Relaxed structures from a DFT study of a Ga dangling bond (backed by two As and one O) near the interface of Al2O3 on cation-terminated In0.5Ga0.5As(001)

They can include metastable forms and reference structures, such as a clean host or a free molecule. Learned potentials proposed many of the starting structures, and made any amorphous part.

A reaction's end (Al58As48Ga28H2In28O98, charge +1, net moment 1 μB), relaxed in r2SCAN:
262
Lattice="11.849 0 0 0 11.7451 0 0.4268 0.5867 31.418" pbc="T T T"
In 6.544 5.633 0.018
In 0.475 0.112 0.06
Ga 9.11 3.138 0.104
O 7.9 10.604 0.135
Ga 2.675 3.314 0.235
In 11.449 6.613 0.275
In 6.153 0.069 0.458
Ga 2.928 9.174 0.863
Ga 8.998 9.284 0.852
As 4.404 4.746 1.513
As 7.67 1.817 1.664
As 10.28 4.718 1.661
As 7.559 7.473 1.743
As 1.705 1.669 1.823
As 1.57 7.471 1.834
As 10.572 10.786 1.889
As 4.446 10.636 2.007
In 0.082 3.23 3.109
In 5.95 3.28 3.073
Ga 9.048 0.375 3.223
Ga 3.136 6.089 3.184
Ga 8.911 6.082 3.238
In 6.029 8.971 3.275
In 0.112 9.124 3.315
Ga 3.035 0.359 3.391
As 1.723 4.642 4.631
As 7.667 10.546 4.622
As 4.492 1.809 4.716
As 10.344 1.851 4.705
As 7.551 4.639 4.691
As 4.367 7.603 4.727
As 10.326 7.581 4.672
As 1.718 10.557 4.791
In 6.068 0.254 6.119
In 11.922 0.326 6.149
In 0.132 6.138 6.103
Ga 8.991 9.083 6.122
Ga 3.075 3.23 6.15
Ga 8.96 3.239 6.168
In 6.01 6.152 6.159
Ga 3.064 9.092 6.217
As 7.632 1.736 7.626
As 1.707 1.767 7.622
As 4.42 4.689 7.638
As 10.361 4.697 7.606
As 1.69 7.608 7.635
As 7.617 7.64 7.615
As 4.456 10.568 7.633
As 10.341 10.559 7.601
Ga 9.004 6.17 9.05
Ga 3.073 0.293 9.069
Ga 8.99 0.266 9.075
In 6.045 3.226 9.074
In 11.953 3.23 9.084
Ga 3.066 6.156 9.082
In 6.026 9.093 9.107
In 11.935 9.097 9.066
As 4.452 1.757 10.537
As 7.649 4.714 10.542
As 1.686 10.57 10.532
As 10.364 1.733 10.55
As 1.687 4.724 10.558
As 4.439 7.59 10.568
As 10.354 7.616 10.55
As 7.634 10.558 10.569
Ga 3.101 3.261 11.944
In 6.071 0.327 12.019
In 11.929 0.251 12.033
Ga 9.009 3.227 11.974
In 11.959 6.196 12.05
Ga 3.025 9.063 11.954
Ga 8.976 9.056 12.004
In 6.07 6.159 12.058
As 4.422 10.521 13.348
As 1.738 1.788 13.397
As 7.643 1.854 13.493
As 4.446 4.678 13.492
As 10.35 4.689 13.525
As 10.33 10.489 13.485
As 7.676 7.605 13.563
As 1.689 7.674 13.552
Ga 3.133 0.289 14.753
In 0.455 3.553 14.79
Ga 8.953 12.016 14.837
Ga 3.124 6.19 14.928
In 6.013 9.152 14.881
In 6.008 3.239 15.039
Ga 9.03 6.119 15.08
In 11.821 9.012 15.065
H 11.053 2.479 16.091
As 1.633 10.729 16.188
As 4.526 1.497 16.338
As 7.454 10.78 16.311
As 4.523 7.621 16.399
As 7.686 4.606 16.569
As 1.87 4.805 16.551
As 10.229 1.336 16.722
As 10.386 7.482 16.692
Ga 2.891 9.08 17.422
Ga 8.756 9.149 17.523
Ga 3.094 2.912 17.643
In 6.411 6.482 17.821
In 0.56 0.401 18.122
Ga 8.802 2.813 18.148
O 1.523 8.021 18.152
In 6.039 0.37 18.31
In 0.442 6.234 18.326
O 7.384 8.195 18.411
O 1.612 2.157 18.571
O 7.799 1.431 18.975
O 4.356 3.334 18.951
O 2.774 10.063 19.096
O 8.745 10.204 19.138
O 3.381 6.026 19.506
O 4.296 0.71 19.61
Al 1.343 8.985 19.603
O 0.708 4.648 19.749
O 5.709 10.26 19.679
Al 4.592 4.845 19.795
O 6.08 5.842 19.801
Al 7.223 9.325 19.785
O 11.491 9.352 19.822
O 11.685 11.774 20.014
Al 1.146 2.981 20.068
Al 10.196 10.669 20.156
Al 4.021 10.797 20.167
O 11.803 6.983 20.467
Al 4.375 2.249 20.598
Al 8.001 1.457 20.789
O 11.457 2.524 20.802
O 6.27 2.2 20.925
O 2.284 8.325 20.945
Al 3.114 6.815 20.996
O 9.581 0.5 21.137
O 2.601 2.95 21.079
O 7.203 8.229 21.209
Al 0.466 5.529 21.252
Al 11.01 8.358 21.343
O 4.762 4.031 21.382
Al 6.214 6.727 21.375
O 9.598 9.553 21.42
O 8.575 3.109 21.471
Al 11.431 0.882 21.684
O 3.203 10.617 21.811
Al 10.3 3.302 21.944
Al 6.702 3.698 21.923
O 7.344 11.915 21.947
O 2.131 5.665 21.981
O 4.563 6.932 21.988
O 4.303 1.198 22.188
O 10.967 4.923 22.233
O 1.27 0.939 22.402
Al 3.076 4.089 22.442
O 6.936 5.445 22.368
O 9.912 7.4 22.471
Al 8.509 8.561 22.51
O 0.353 9.066 22.516
Al 2.171 9.245 22.474
Al 5.984 1.089 22.637
Al 8.99 11.495 22.834
Al 2.879 12.092 22.849
O 10.873 11.448 23.054
O 11.024 2.304 23.227
O 6.532 2.701 23.372
Al 10.289 6.042 23.504
O 1.619 3.755 23.61
O 2.894 8.098 23.638
O 4.174 4.75 23.702
O 8.569 9.966 23.685
Al 1.079 2.065 23.813
Al 3.826 6.561 23.821
O 7.625 7.689 23.837
Al 11.823 10.227 23.827
O 8.841 1.183 23.954
Al 7.272 5.995 24.06
O 1.814 10.34 24.067
O 8.959 5.176 24.239
O 6.175 0.465 24.394
O 2.813 1.286 24.378
O 11.773 6.365 24.44
Al 7.335 1.783 24.625
Al 1.2 5.114 24.74
O 5.313 6.813 24.729
Al 10.327 1.674 24.902
Al 8.192 8.934 25.11
Al 2.422 8.984 25.103
O 12.106 1.456 25.238
Al 5.056 4.625 25.247
O 11.039 9.549 25.241
O 6.814 4.776 25.256
O 2.651 5.945 25.257
O 6.373 9.54 25.396
O 9.492 7.555 25.556
Al 8.554 4.139 25.714
Al 11.423 7.768 25.714
O 10.257 3.356 25.773
Al 3.712 1.448 25.903
Al 5.417 8.155 25.901
Al 6.09 11.216 25.867
O 4.651 3.007 25.972
O 7.847 2.521 26.087
O 1.265 8.314 26.217
O 3.749 8.752 26.218
O 9.762 0.491 26.267
O 1.056 4.299 26.314
O 4.583 11.785 26.555
O 8.609 9.692 26.705
Al 10.301 10.501 26.707
Al 0.753 1.046 26.849
O 4.554 5.347 26.904
Al 2.641 5.099 27.03
O 2.409 1.482 27.136
Al 11.433 3.663 27.092
Al 9.396 6.643 27.063
O 11.161 6.559 27.055
O 6.594 7.462 27.082
O 12.11 11.17 27.063
O 6.962 12.046 27.209
O 8.748 5.03 27.261
Al 8.477 1.264 27.373
Al 2.618 8.091 27.603
Al 4.881 3.652 27.745
O 11.56 2.067 27.871
O 1.937 6.447 27.988
Al 7.645 8.826 28.045
Al 5.621 6.321 28.129
O 3.126 3.803 28.215
O 10.835 9.444 28.215
O 4.186 7.551 28.406
O 6.068 9.702 28.441
Al 5.431 12.092 28.367
O 4.933 2.08 28.475
O 6.292 4.603 28.478
Al 12.127 6.2 28.455
O 8.88 7.454 28.474
O 8.833 2.65 28.551
Al 12.223 10.413 28.624
Al 8.037 4.206 28.728
O 11.764 4.489 28.69
O 1.972 9.519 28.692
Al 3.1 1.946 28.769
O 9.252 12.031 28.814
Al 10.559 1.416 29.23
O 3.726 11.896 29.159
Al 5.205 8.557 29.434
Al 10.007 8.468 29.467
O 8.446 9.488 29.533
O 6.203 7.108 29.745
O 11.447 7.178 29.685
O 11.759 11.773 29.72
Al 3.034 10.466 29.769
Al 8.092 11.149 29.794
O 6.536 12.017 29.838
O 1.736 2.13 29.925
Al 0.65 3.534 30.026
O 8.343 4.744 30.44
O 10.904 2.676 30.577
O 4.189 9.372 30.589
H 4.147 3.262 30.685
O 1.501 4.654 31.07
O 10.48 8.817 31.184
O 2.145 10.772 31.255

A reaction's end (Al58As48Ga28H2In28O98, charge +1, net moment 1 μB), relaxed in r2SCAN:
262
Lattice="11.849 0 0 0 11.7451 0 0.4268 0.5867 31.418" pbc="T T T"
In 6.545 5.629 0.023
In 0.475 0.11 0.064
Ga 9.11 3.139 0.108
O 7.902 10.606 0.141
Ga 2.674 3.318 0.239
In 11.458 6.602 0.28
In 6.153 0.067 0.464
Ga 2.922 9.17 0.863
Ga 8.999 9.281 0.853
As 4.401 4.747 1.508
As 7.666 1.818 1.662
As 10.275 4.717 1.663
As 7.554 7.475 1.737
As 1.701 1.67 1.821
As 1.568 7.468 1.836
As 10.57 10.788 1.887
As 4.44 10.634 2.003
In 0.071 3.222 3.109
In 5.94 3.277 3.069
Ga 9.043 0.376 3.218
Ga 3.133 6.085 3.182
Ga 8.903 6.086 3.234
In 6.02 8.967 3.27
In 0.104 9.122 3.31
Ga 3.028 0.356 3.386
As 1.717 4.636 4.618
As 7.659 10.546 4.608
As 4.483 1.806 4.708
As 10.333 1.848 4.705
As 7.54 4.642 4.678
As 4.359 7.598 4.723
As 10.316 7.583 4.665
As 1.708 10.554 4.783
In 6.061 0.249 6.106
In 11.913 0.319 6.146
Ga 3.059 3.221 6.142
In 0.127 6.135 6.082
Ga 8.982 9.09 6.114
Ga 8.944 3.245 6.156
In 6.001 6.145 6.155
Ga 3.051 9.087 6.208
As 7.61 1.747 7.608
As 1.696 1.759 7.617
As 4.403 4.68 7.623
As 10.359 4.696 7.582
As 1.671 7.604 7.62
As 7.609 7.641 7.598
As 4.443 10.565 7.613
As 10.325 10.564 7.599
Ga 9.012 6.178 9.019
Ga 3.061 0.278 9.06
Ga 8.979 0.3 9.058
In 6 3.202 9.072
In 11.925 3.216 9.071
Ga 3.042 6.143 9.061
In 6.007 9.087 9.083
In 11.912 9.085 9.058
As 1.674 4.697 10.537
As 7.653 4.7 10.476
As 4.414 7.579 10.534
As 1.671 10.554 10.509
As 7.601 10.594 10.515
As 4.411 1.739 10.554
As 10.346 1.744 10.561
As 10.345 7.601 10.553
Ga 3.003 9.039 11.932
Ga 8.967 9.127 11.926
In 6.053 0.321 12.025
In 11.95 0.263 12.02
Ga 3.029 3.22 11.971
Ga 8.976 3.261 11.973
In 6.073 6.13 11.961
In 11.968 6.154 12.041
As 4.366 10.519 13.327
As 4.494 4.632 13.406
As 7.566 7.718 13.434
As 10.326 10.504 13.44
As 1.629 1.826 13.475
As 7.664 1.826 13.49
As 10.333 4.701 13.541
As 1.674 7.654 13.535
Ga 9.264 6.571 14.745
Ga 2.997 11.962 14.737
Ga 3.167 6.137 14.801
Ga 9.022 0.288 14.878
In 5.955 9.211 14.907
In 5.904 3.079 14.986
In 11.756 8.987 15.035
In 11.829 3.164 15.095
H 8.46 4.826 15.934
As 2.034 4.436 16.203
As 1.575 10.62 16.219
As 4.54 1.272 16.318
As 7.488 10.779 16.304
As 4.461 7.586 16.37
As 10.428 1.492 16.564
As 10.399 7.428 16.704
As 7.385 4.268 16.863
Ga 2.863 9.057 17.53
Ga 8.79 9.126 17.471
Ga 3.184 2.697 17.632
In 6.393 6.513 17.773
In 0.54 0.367 18.114
Ga 8.937 2.664 18.165
In 1.619 5.793 18.245
O 1.509 7.853 18.202
In 6.118 12.035 18.33
O 7.414 8.167 18.389
O 1.656 2.115 18.603
O 4.367 3.344 18.934
O 7.872 1.35 19.005
O 2.957 10.042 19.039
O 8.755 10.168 19.128
O 3.36 6.006 19.54
O 4.376 0.718 19.623
Al 0.982 8.446 19.75
O 5.79 10.266 19.704
O 0.799 4.653 19.799
Al 4.633 4.823 19.805
O 6.047 5.894 19.778
Al 7.265 9.296 19.767
O 11.319 9.287 19.843
O 11.675 11.735 20.015
Al 1.195 2.948 20.097
Al 4.072 10.784 20.146
Al 10.157 10.684 20.154
Al 4.43 2.242 20.612
O 11.941 7.117 20.671
Al 8.029 1.455 20.809
O 11.491 2.527 20.806
O 6.316 2.226 20.921
O 2.332 8.349 20.914
O 2.65 2.94 21.097
Al 3.157 6.849 21.068
O 9.607 0.527 21.155
O 7.231 8.221 21.21
Al 0.5 5.559 21.277
O 4.791 4.044 21.385
Al 6.251 6.724 21.369
O 8.605 3.12 21.488
Al 10.929 8.438 21.468
O 9.539 9.669 21.524
Al 11.446 0.869 21.674
O 3.249 10.64 21.812
Al 10.33 3.311 21.944
Al 6.771 3.692 21.939
O 2.182 5.668 22.001
O 4.614 6.935 21.997
O 7.364 11.917 21.959
O 4.341 1.224 22.205
O 10.966 4.958 22.204
O 1.286 0.944 22.396
O 6.972 5.447 22.363
Al 2.19 9.288 22.44
Al 3.107 4.079 22.46
O 9.862 7.438 22.506
O 0.363 9.143 22.52
Al 8.449 8.603 22.562
Al 6.013 1.083 22.66
Al 9.015 11.468 22.836
Al 2.909 12.113 22.838
O 10.893 11.48 23.091
O 11.049 2.335 23.239
O 6.564 2.7 23.383
Al 10.285 6.056 23.501
O 1.626 3.765 23.606
O 2.894 8.1 23.605
O 4.192 4.748 23.717
Al 1.086 2.07 23.811
O 8.541 9.985 23.753
Al 3.819 6.556 23.855
O 7.596 7.699 23.87
Al 11.863 10.278 23.866
O 8.861 1.18 23.952
Al 7.276 5.998 24.069
O 1.849 10.358 24.075
O 8.967 5.185 24.242
O 6.191 0.465 24.408
O 2.826 1.305 24.372
O 11.774 6.374 24.427
Al 7.364 1.774 24.635
Al 1.199 5.118 24.741
O 5.309 6.81 24.748
Al 10.342 1.668 24.897
Al 2.434 8.98 25.085
O 12.12 1.446 25.237
Al 8.182 8.936 25.155
O 11.048 9.56 25.247
Al 5.073 4.618 25.259
O 6.827 4.777 25.262
O 2.648 5.954 25.254
O 6.37 9.542 25.427
O 9.494 7.563 25.566
Al 8.569 4.139 25.718
Al 11.427 7.781 25.716
O 10.269 3.357 25.772
Al 3.717 1.451 25.905
Al 5.421 8.152 25.921
Al 6.095 11.22 25.881
O 4.662 3.005 25.981
O 7.86 2.523 26.095
O 1.273 8.316 26.201
O 3.751 8.749 26.208
O 9.768 0.492 26.273
O 1.062 4.302 26.313
O 4.587 11.79 26.562
O 8.614 9.693 26.737
Al 10.304 10.506 26.72
Al 0.759 1.046 26.854
O 4.557 5.345 26.906
Al 2.646 5.1 27.035
O 2.414 1.486 27.138
Al 11.44 3.664 27.095
Al 9.405 6.645 27.072
O 11.17 6.565 27.053
O 6.611 7.456 27.088
O 12.116 11.171 27.069
O 6.965 12.052 27.219
O 8.761 5.029 27.265
Al 8.485 1.264 27.38
Al 2.622 8.097 27.595
Al 4.884 3.652 27.753
O 11.564 2.068 27.872
O 1.943 6.453 27.983
Al 5.63 6.319 28.132
Al 7.653 8.819 28.07
O 3.129 3.805 28.218
O 10.845 9.442 28.222
O 4.195 7.554 28.392
Al 5.435 12.099 28.377
O 4.935 2.084 28.488
O 6.3 4.6 28.475
Al 12.134 6.203 28.456
O 8.891 7.45 28.488
O 6.079 9.694 28.455
O 8.845 2.65 28.556
Al 12.229 10.414 28.631
Al 8.046 4.205 28.731
O 11.771 4.492 28.689
O 1.979 9.52 28.685
Al 3.101 1.947 28.776
O 9.257 12.029 28.818
Al 10.561 1.419 29.233
O 3.73 11.896 29.163
Al 5.206 8.552 29.439
Al 10.019 8.466 29.479
O 8.458 9.485 29.552
O 6.202 7.101 29.747
O 11.457 7.178 29.688
O 11.762 11.776 29.722
Al 3.037 10.464 29.769
Al 8.097 11.148 29.801
O 6.54 12.016 29.842
O 1.735 2.132 29.925
Al 0.651 3.537 30.029
O 8.345 4.744 30.44
O 10.906 2.68 30.578
O 4.186 9.364 30.589
H 4.141 3.26 30.686
O 1.502 4.66 31.068
O 10.492 8.813 31.193
O 2.142 10.767 31.25

A reaction's end (Al58As48Ga28H2In28O98, charge +1, net moment 1 μB), relaxed in r2SCAN:
262
Lattice="11.849 0 0 0 11.7451 0 0.4268 0.5867 31.418" pbc="T T T"
In 6.542 5.633 0.023
In 0.469 0.123 0.059
Ga 9.108 3.144 0.108
O 7.899 10.612 0.134
Ga 2.67 3.321 0.242
In 11.453 6.603 0.277
In 6.149 0.069 0.461
Ga 8.992 9.284 0.849
Ga 2.916 9.179 0.86
As 4.4 4.743 1.514
As 7.665 1.817 1.662
As 10.274 4.716 1.666
As 7.553 7.472 1.743
As 1.698 1.67 1.823
As 1.566 7.47 1.832
As 10.566 10.784 1.887
As 4.439 10.632 2.006
In 0.066 3.216 3.116
In 5.938 3.27 3.075
Ga 9.036 0.367 3.219
Ga 3.125 6.082 3.184
Ga 8.899 6.076 3.241
In 6.015 8.961 3.277
In 0.097 9.115 3.313
Ga 3.023 0.348 3.391
As 1.713 4.629 4.625
As 7.657 10.534 4.617
As 4.481 1.795 4.715
As 10.328 1.835 4.709
As 7.54 4.626 4.69
As 4.355 7.587 4.728
As 10.316 7.568 4.673
As 1.705 10.542 4.79
In 6.055 0.234 6.118
Ga 3.057 3.211 6.148
In 0.117 6.115 6.1
Ga 8.975 9.066 6.122
In 11.901 0.3 6.151
Ga 8.941 3.22 6.173
In 5.993 6.129 6.162
Ga 3.045 9.07 6.218
As 1.683 1.745 7.614
As 7.614 1.712 7.631
As 4.403 4.662 7.638
As 10.349 4.673 7.604
As 1.673 7.578 7.635
As 7.603 7.617 7.609
As 4.44 10.545 7.626
As 10.325 10.532 7.608
Ga 8.989 6.146 9.044
Ga 8.973 0.24 9.083
Ga 3.045 0.263 9.054
In 6.014 3.189 9.081
In 11.927 3.196 9.089
Ga 3.044 6.119 9.085
In 11.906 9.05 9.072
In 6.004 9.062 9.1
As 4.399 1.727 10.534
As 7.636 4.681 10.522
As 1.673 10.522 10.513
As 10.347 1.698 10.562
As 1.663 4.686 10.564
As 4.42 7.555 10.563
As 10.335 7.568 10.567
As 7.607 10.524 10.566
In 6.008 0.278 11.992
Ga 3.045 3.211 11.972
Ga 8.991 3.212 11.977
In 6.067 6.125 12.036
Ga 3.008 9.025 11.95
Ga 8.945 9.014 12.002
In 11.936 11.952 12.022
In 11.933 6.128 12.075
As 1.704 1.727 13.43
As 7.576 1.815 13.434
As 4.403 10.464 13.364
As 4.442 4.643 13.462
As 10.361 4.608 13.541
As 1.658 7.646 13.548
As 10.297 10.464 13.462
As 7.641 7.57 13.574
Ga 3.085 11.949 14.77
Ga 8.898 12.007 14.78
Ga 3.122 6.155 14.877
In 5.981 9.108 14.924
In 11.991 3.131 14.986
In 5.983 3.193 15.017
Ga 9.001 6.041 15.036
In 11.752 8.963 15.043
As 1.542 10.675 16.221
As 4.54 1.412 16.325
As 10.214 1.684 16.323
As 1.916 4.551 16.32
As 7.487 10.734 16.311
As 4.446 7.592 16.439
As 7.636 4.585 16.56
As 10.37 7.392 16.67
H 10.946 0.647 17.144
Ga 2.798 9.042 17.506
Ga 8.794 9.119 17.549
Ga 3.158 2.843 17.646
In 6.396 6.495 17.805
In 0.574 5.979 17.953
Ga 8.834 2.838 18.087
O 1.476 7.886 18.213
In 6.093 0.368 18.291
O 7.397 8.189 18.426
O 1.689 2.095 18.617
In 1.309 11.759 18.594
O 7.857 1.448 18.943
O 4.398 3.35 18.941
O 2.841 10.215 19.036
O 8.758 10.2 19.161
O 3.431 6.049 19.507
O 4.314 0.738 19.618
O 0.712 4.722 19.697
O 5.749 10.283 19.697
Al 4.632 4.859 19.786
O 6.121 5.856 19.803
Al 0.973 8.426 19.774
Al 7.244 9.335 19.788
O 11.334 9.323 19.839
Al 1.17 3.029 20.036
O 11.774 11.742 20.109
Al 10.193 10.732 20.165
Al 4.087 10.817 20.184
Al 4.412 2.282 20.596
O 11.896 7.134 20.649
Al 8.045 1.494 20.765
O 11.499 2.569 20.79
O 6.311 2.224 20.906
O 2.349 8.377 20.893
Al 3.179 6.852 20.993
O 9.634 0.562 21.11
O 2.62 3.006 21.062
Al 0.507 5.575 21.231
O 7.22 8.258 21.225
O 4.798 4.052 21.377
Al 6.248 6.74 21.372
O 8.606 3.15 21.454
Al 10.918 8.473 21.476
O 9.552 9.711 21.535
Al 11.471 0.929 21.707
O 3.253 10.656 21.818
Al 10.33 3.345 21.921
Al 6.746 3.722 21.911
O 7.387 11.939 21.919
O 2.17 5.699 21.955
O 4.608 6.972 21.997
O 4.339 1.24 22.188
O 10.975 4.988 22.184
O 1.312 0.982 22.411
Al 3.102 4.125 22.433
O 6.971 5.47 22.37
Al 2.197 9.295 22.437
O 9.858 7.466 22.503
O 0.37 9.159 22.513
Al 6.027 1.113 22.618
Al 8.444 8.631 22.567
Al 9.023 11.487 22.815
Al 2.92 12.132 22.861
O 10.898 11.51 23.09
O 11.056 2.352 23.21
O 6.571 2.723 23.356
Al 10.298 6.078 23.488
O 1.633 3.804 23.598
O 2.895 8.129 23.608
O 4.19 4.785 23.697
Al 1.116 2.11 23.817
Al 3.833 6.593 23.824
O 8.538 10.014 23.751
O 8.868 1.205 23.926
O 7.599 7.722 23.875
Al 11.87 10.305 23.859
Al 7.296 6.016 24.064
O 1.856 10.388 24.067
O 8.982 5.207 24.234
O 6.202 0.484 24.376
O 2.842 1.342 24.379
O 11.78 6.404 24.42
Al 7.369 1.798 24.607
Al 1.209 5.153 24.736
O 5.306 6.828 24.753
Al 10.348 1.687 24.879
Al 2.438 9.009 25.086
O 12.128 1.478 25.227
Al 5.072 4.675 25.248
O 2.659 5.983 25.25
Al 8.184 8.961 25.156
O 11.054 9.584 25.236
O 6.834 4.802 25.256
O 6.371 9.566 25.424
O 9.498 7.589 25.566
Al 8.575 4.157 25.708
Al 11.43 7.805 25.713
O 10.276 3.376 25.756
Al 3.73 1.492 25.91
Al 5.423 8.175 25.921
Al 6.1 11.25 25.859
O 4.666 3.05 25.969
O 7.866 2.539 26.073
O 1.276 8.343 26.2
O 3.755 8.78 26.208
O 9.774 0.512 26.254
O 1.067 4.329 26.304
O 4.596 11.821 26.546
O 8.62 9.717 26.734
Al 10.309 10.528 26.713
Al 0.765 1.071 26.845
O 4.562 5.378 26.909
Al 2.653 5.127 27.029
O 11.177 6.583 27.046
O 2.42 1.512 27.135
Al 11.444 3.686 27.083
Al 9.41 6.664 27.067
O 6.616 7.481 27.087
O 12.12 11.196 27.06
O 6.97 12.072 27.204
O 8.771 5.046 27.257
Al 8.49 1.283 27.362
Al 2.628 8.122 27.593
Al 4.891 3.681 27.742
O 11.567 2.09 27.861
O 1.949 6.478 27.979
Al 5.636 6.343 28.132
Al 7.661 8.84 28.067
O 3.136 3.831 28.214
O 10.854 9.459 28.213
Al 12.141 6.221 28.449
O 4.202 7.583 28.391
Al 5.444 12.123 28.365
O 4.94 2.108 28.469
O 8.85 2.666 28.54
O 6.308 4.623 28.469
O 8.897 7.467 28.483
O 6.091 9.716 28.463
Al 12.236 10.437 28.621
Al 8.052 4.222 28.724
O 11.777 4.511 28.681
O 1.986 9.547 28.68
Al 3.107 1.973 28.771
O 9.261 12.045 28.802
Al 10.561 1.44 29.22
O 3.74 11.919 29.157
Al 5.213 8.574 29.441
Al 10.027 8.483 29.472
O 8.471 9.505 29.545
O 11.464 7.194 29.683
O 11.762 11.796 29.713
O 6.203 7.119 29.751
Al 3.045 10.489 29.766
Al 8.102 11.167 29.792
O 6.549 12.044 29.832
O 1.737 2.15 29.919
Al 0.652 3.552 30.023
O 8.346 4.752 30.438
O 10.906 2.694 30.569
O 4.189 9.386 30.588
H 4.137 3.266 30.685
O 1.501 4.67 31.07
O 10.487 8.816 31.193
O 2.144 10.786 31.246
